Relaxed point defects in Ti2InN (P63/mmc)

Each is one defect in a periodic cell, named by the atoms that it adds and removes. Nearby atoms may have rearranged, and its site needn't be the most stable one. Unless it was free, the lattice is the bulk crystal's, which may come from another functional.

One interstitial Se atom (In18N18SeTi36), relaxed in r2SCAN with the lattice free:
73
Lattice="4.6484 8.0513 0 4.6553 -8.0552 0.0053 -0.0081 0.0047 -14.1682" pbc="T T T"
N 6.163 -5.354 -14.151
N 9.265 0.019 -14.151
N 7.714 2.7 -14.153
Ti 4.614 -4.454 -13.051
Ti 3.015 -1.793 -13.11
Ti 6.202 -1.794 -13.102
Ti 1.512 0.913 -13.052
Ti 7.711 0.911 -13.051
Ti 4.607 0.965 -13.11
Ti 3.057 3.598 -13.057
Ti 6.158 3.598 -13.068
Ti 4.608 6.284 -13.057
In 4.596 -0.867 -11.073
In 4.598 -6.236 -10.665
In 3.05 -3.6 -10.679
In 6.19 1.838 -10.679
In 6.169 -3.575 -10.61
In 1.489 -0.882 -10.624
In 7.727 -0.876 -10.61
In 3.055 1.831 -10.624
In 4.61 4.492 -10.629
N 4.626 -0.884 -9.048
Ti 3.195 -1.987 -8.273
Ti 4.865 0.906 -8.273
Ti 4.607 -4.475 -8.162
Ti 7.726 0.927 -8.162
Ti 1.317 1.026 -8.246
Ti 3.086 3.607 -8.172
Ti 6.173 3.59 -8.176
Ti 4.615 6.254 -8.172
Ti 6.12 -1.747 -8.149
N 6.155 -5.317 -7.038
N 4.648 -2.728 -6.978
N 7.744 -2.685 -7.044
Se 3.046 0.028 -6.953
N 6.233 0.018 -6.978
N 9.229 0.007 -7.038
N 4.638 2.729 -7.044
N 7.714 2.7 -7.027
N 6.15 5.35 -7.044
Ti 4.606 -6.241 -5.906
Ti 3.05 -3.587 -5.903
Ti 6.211 -3.562 -5.891
Ti 7.737 -0.918 -5.891
Ti 6.178 1.832 -5.903
Ti 4.609 4.493 -5.891
Ti 1.269 -1.012 -5.806
Ti 4.825 -1 -5.772
Ti 3.058 2.086 -5.806
In 4.625 -4.458 -3.504
In 3.061 -1.78 -3.492
In 1.508 0.916 -3.499
In 4.619 0.919 -3.492
In 7.72 0.902 -3.504
In 6.165 3.594 -3.499
In 6.202 -1.794 -3.431
In 3.069 3.626 -3.435
In 4.59 6.26 -3.435
Ti 4.623 -6.25 -1.085
Ti 3.074 -3.574 -1.1
Ti 6.168 -3.575 -1.085
Ti 1.516 -0.871 -1.102
Ti 4.616 -0.879 -1.098
Ti 7.727 -0.875 -1.085
Ti 3.059 1.801 -1.102
Ti 6.179 1.804 -1.1
Ti 4.618 4.487 -1.091
N 4.618 -2.672 0.002
N 7.738 -2.681 -0.005
N 3.064 0.017 -0.001
N 6.171 0.016 0.002
N 4.615 2.717 -0.015
N 6.15 5.375 -0.015
